Relaxed structures: Fd-3m Si(110) on R-3m B6P(01-12)

3 cells of Si(110) on 2 of B6P(01-12), with [001] along [01-1-1]; the film is strained by +3.7% and −3.6% in the plane and +0.5% along its normal. The learned potential PET-MAD placed the film on the substrate, for up to three pairs of terminations. DFT then relaxed up to 6 Å on each side of the interface, with the rest of the substrate held and the rest of the film rigid, and the same atoms of each slab alone.

The interface (B120H6P20Si72), relaxed in r2SCAN+rVV10:
218
Lattice="5.2341 0 0 0 11.9446 0 0 0 56" pbc="T T F"
B 3.919 2.99 6.888
B 3.919 8.962 6.888
B 0.073 2.178 7.001
B 0.073 3.8 7.005
B 0.073 8.15 7.001
B 0.073 9.772 7.005
P 2.77 0.001 7.25
P 2.77 5.973 7.25
B 3.846 1.516 7.759
B 3.847 4.459 7.763
B 3.846 7.489 7.759
B 3.847 10.431 7.763
B 1.209 2.989 8.089
B 1.209 8.961 8.089
B 2.893 2.987 8.257
B 2.893 8.96 8.257
B 0.225 1.544 8.575
B 0.223 4.431 8.579
B 0.225 7.517 8.575
B 0.223 10.403 8.579
P 1.273 0.001 8.898
P 1.273 5.973 8.898
B 3.979 2.048 9.465
B 3.976 3.923 9.468
B 3.979 8.02 9.465
B 3.976 9.895 9.468
B 0.233 2.986 9.591
B 0.233 8.958 9.591
B 2.067 0.001 10.624
B 2.067 5.973 10.624
B 3.546 0.944 10.726
B 3.545 5.028 10.726
B 3.546 6.916 10.726
B 3.545 11 10.726
P 1.085 2.984 11.308
P 1.085 8.957 11.308
B 2.08 1.395 11.659
B 2.08 4.577 11.659
B 2.08 7.367 11.659
B 2.08 10.55 11.659
B 4.621 0 11.944
B 4.621 5.972 11.944
B 1.106 0 12.143
B 1.106 5.972 12.143
B 3.647 1.395 12.428
B 3.647 4.577 12.428
B 3.647 7.367 12.428
B 3.647 10.55 12.428
P 4.639 2.986 12.781
P 4.639 8.958 12.781
B 2.176 0.938 13.365
B 2.176 5.035 13.365
B 2.176 6.91 13.365
B 2.176 11.007 13.365
B 3.671 0 13.477
B 3.671 5.972 13.477
B 0.229 2.986 14.501
B 0.229 8.958 14.501
B 1.724 2.049 14.613
B 1.724 3.924 14.613
B 1.724 8.021 14.613
B 1.724 9.896 14.613
P 4.496 0 15.198
P 4.496 5.972 15.198
B 0.253 1.591 15.55
B 0.253 4.381 15.55
B 0.253 7.564 15.55
B 0.253 10.353 15.55
B 2.794 2.986 15.835
B 2.794 8.958 15.835
B 4.513 2.986 16.035
B 4.513 8.958 16.035
B 1.82 1.591 16.319
B 1.82 4.381 16.319
B 1.82 7.564 16.319
B 1.82 10.353 16.319
P 2.812 0 16.672
P 2.812 5.972 16.672
B 0.349 2.049 17.256
B 0.349 3.924 17.256
B 0.349 8.021 17.256
B 0.349 9.896 17.256
B 1.845 2.986 17.368
B 1.845 8.958 17.368
B 3.636 0 18.393
B 3.636 5.972 18.393
B 5.131 0.938 18.504
B 5.131 5.035 18.504
B 5.131 6.91 18.504
B 5.131 11.007 18.504
P 2.669 2.986 19.089
P 2.669 8.958 19.089
B 3.66 1.395 19.442
B 3.66 4.577 19.442
B 3.66 7.367 19.442
B 3.66 10.55 19.442
B 0.967 0 19.726
B 0.967 5.972 19.726
B 2.686 0 19.926
B 2.686 5.972 19.926
B 5.227 1.395 20.21
B 5.227 4.577 20.21
B 5.227 7.367 20.21
B 5.227 10.55 20.21
P 0.987 2.988 20.566
P 0.986 8.955 20.561
B 3.753 0.937 21.135
B 3.761 11.001 21.127
B 0.009 0.004 21.225
B 3.761 5.034 21.165
B 3.756 6.904 21.17
B 0.021 5.974 21.293
B 1.821 2.99 22.285
B 1.821 8.955 22.274
B 3.31 2.034 22.395
B 3.302 3.931 22.438
B 3.303 8.012 22.442
B 3.319 9.89 22.362
P 0.849 0.009 22.893
P 0.825 5.987 23.083
B 1.863 10.4 23.235
B 1.844 1.56 23.296
B 1.835 4.376 23.396
B 1.824 7.603 23.412
B 4.364 2.955 23.62
B 4.371 8.998 23.622
B 0.864 2.946 23.783
B 0.865 9.04 23.776
B 3.426 10.422 24.029
B 3.411 1.517 24.098
B 3.402 4.339 24.183
B 3.382 7.633 24.206
P 4.522 11.912 24.433
P 4.326 5.982 24.601
B 1.935 10.05 24.931
B 1.866 2.03 24.978
B 1.961 3.772 25.061
B 1.921 8.265 25.068
B 3.49 2.844 25.199
B 3.467 9.128 25.195
Si 0.852 11.292 26.237
Si 4.898 2.358 26.595
Si 1.076 4.136 26.8
Si 4.997 5.975 26.803
Si 1.001 7.864 26.799
Si 4.638 9.528 26.799
Si 2.116 11.793 28.368
Si 3.605 1.765 28.493
Si 3.546 5.869 28.645
Si 2.382 3.828 28.659
Si 2.248 7.83 28.729
Si 3.441 9.835 28.712
Si 4.849 1.816 30.5
Si 0.944 3.805 30.522
Si 4.911 5.817 30.543
Si 0.957 11.824 30.465
Si 0.879 7.831 30.585
Si 4.872 9.859 30.55
Si 3.545 1.851 32.461
Si 2.26 3.842 32.461
Si 3.545 5.833 32.461
Si 2.26 7.823 32.461
Si 3.545 9.814 32.461
Si 2.26 11.805 32.461
Si 4.877 1.851 34.391
Si 0.928 3.842 34.391
Si 4.877 5.832 34.391
Si 0.928 7.824 34.391
Si 4.877 9.814 34.391
Si 0.928 11.805 34.391
Si 3.545 1.851 36.321
Si 2.26 3.842 36.321
Si 3.545 5.833 36.321
Si 2.26 7.823 36.321
Si 3.545 9.814 36.321
Si 2.26 11.805 36.321
Si 4.877 1.851 38.251
Si 0.928 3.842 38.251
Si 4.877 5.832 38.251
Si 0.928 7.824 38.251
Si 4.877 9.814 38.251
Si 0.928 11.805 38.251
Si 3.545 1.851 40.181
Si 2.26 3.842 40.181
Si 3.545 5.833 40.181
Si 2.26 7.823 40.181
Si 3.545 9.814 40.181
Si 2.26 11.805 40.181
Si 4.877 1.851 42.111
Si 0.928 3.842 42.111
Si 4.877 5.832 42.111
Si 0.928 7.824 42.111
Si 4.877 9.814 42.111
Si 0.928 11.805 42.111
Si 3.542 1.857 44.036
Si 2.261 3.848 44.036
Si 3.542 5.838 44.036
Si 2.261 7.829 44.036
Si 3.542 9.82 44.036
Si 2.261 11.811 44.036
Si 4.876 1.859 45.965
Si 0.93 3.85 45.964
Si 4.876 5.84 45.965
Si 0.93 7.831 45.964
Si 4.876 9.822 45.965
Si 0.93 11.813 45.964
Si 3.54 1.864 47.89
Si 2.264 3.854 47.889
Si 3.54 5.846 47.89
Si 2.264 7.836 47.889
Si 3.54 9.827 47.89
Si 2.264 11.818 47.889
H 4.445 1.866 49.08
H 1.359 3.854 49.079
H 4.445 5.848 49.08
H 1.359 7.836 49.079
H 4.445 9.829 49.08
H 1.359 11.817 49.079

The strained slab of Fd-3m Si(110) alone (H6Si72), relaxed in r2SCAN+rVV10:
78
Lattice="5.2341 0 0 0 11.9446 0 0 0 35.84" pbc="T T F"
Si 4.663 1.949 6.593
Si 4.662 5.931 6.592
Si 4.663 9.912 6.593
Si 0.51 3.941 7.278
Si 0.51 7.922 7.279
Si 0.51 11.904 7.278
Si 3.549 1.947 8.689
Si 3.549 5.929 8.69
Si 3.549 9.91 8.69
Si 2.269 3.938 8.766
Si 2.269 7.92 8.766
Si 2.269 11.901 8.766
Si 4.837 1.947 10.665
Si 0.898 3.938 10.693
Si 4.838 5.928 10.666
Si 0.897 7.919 10.694
Si 4.838 9.911 10.666
Si 0.898 11.901 10.693
Si 3.526 1.946 12.619
Si 2.241 3.936 12.62
Si 3.526 5.927 12.619
Si 2.241 7.918 12.62
Si 3.526 9.909 12.619
Si 2.241 11.899 12.62
Si 4.858 1.945 14.55
Si 0.909 3.937 14.549
Si 4.858 5.927 14.55
Si 0.909 7.918 14.549
Si 4.858 9.908 14.55
Si 0.909 11.9 14.549
Si 3.526 1.946 16.479
Si 2.241 3.936 16.48
Si 3.526 5.927 16.479
Si 2.241 7.918 16.48
Si 3.526 9.909 16.479
Si 2.241 11.899 16.48
Si 4.858 1.945 18.41
Si 0.909 3.937 18.409
Si 4.858 5.927 18.41
Si 0.909 7.918 18.409
Si 4.858 9.908 18.41
Si 0.909 11.9 18.409
Si 3.526 1.946 20.339
Si 2.241 3.936 20.34
Si 3.526 5.927 20.339
Si 2.241 7.918 20.34
Si 3.526 9.909 20.339
Si 2.241 11.899 20.34
Si 4.858 1.945 22.269
Si 0.909 3.937 22.269
Si 4.858 5.927 22.269
Si 0.909 7.918 22.269
Si 4.858 9.908 22.269
Si 0.909 11.9 22.269
Si 3.523 1.951 24.195
Si 2.242 3.942 24.195
Si 3.523 5.933 24.195
Si 2.242 7.924 24.195
Si 3.523 9.914 24.195
Si 2.242 11.905 24.195
Si 4.857 1.953 26.123
Si 0.911 3.944 26.123
Si 4.857 5.935 26.123
Si 0.911 7.926 26.123
Si 4.857 9.916 26.123
Si 0.911 11.907 26.123
Si 3.521 1.959 28.049
Si 2.245 3.949 28.047
Si 3.521 5.941 28.049
Si 2.245 7.931 28.047
Si 3.521 9.922 28.049
Si 2.245 11.912 28.047
H 4.426 1.961 29.238
H 1.34 3.949 29.237
H 4.426 5.942 29.238
H 1.34 7.931 29.237
H 4.426 9.924 29.238
H 1.34 11.912 29.237
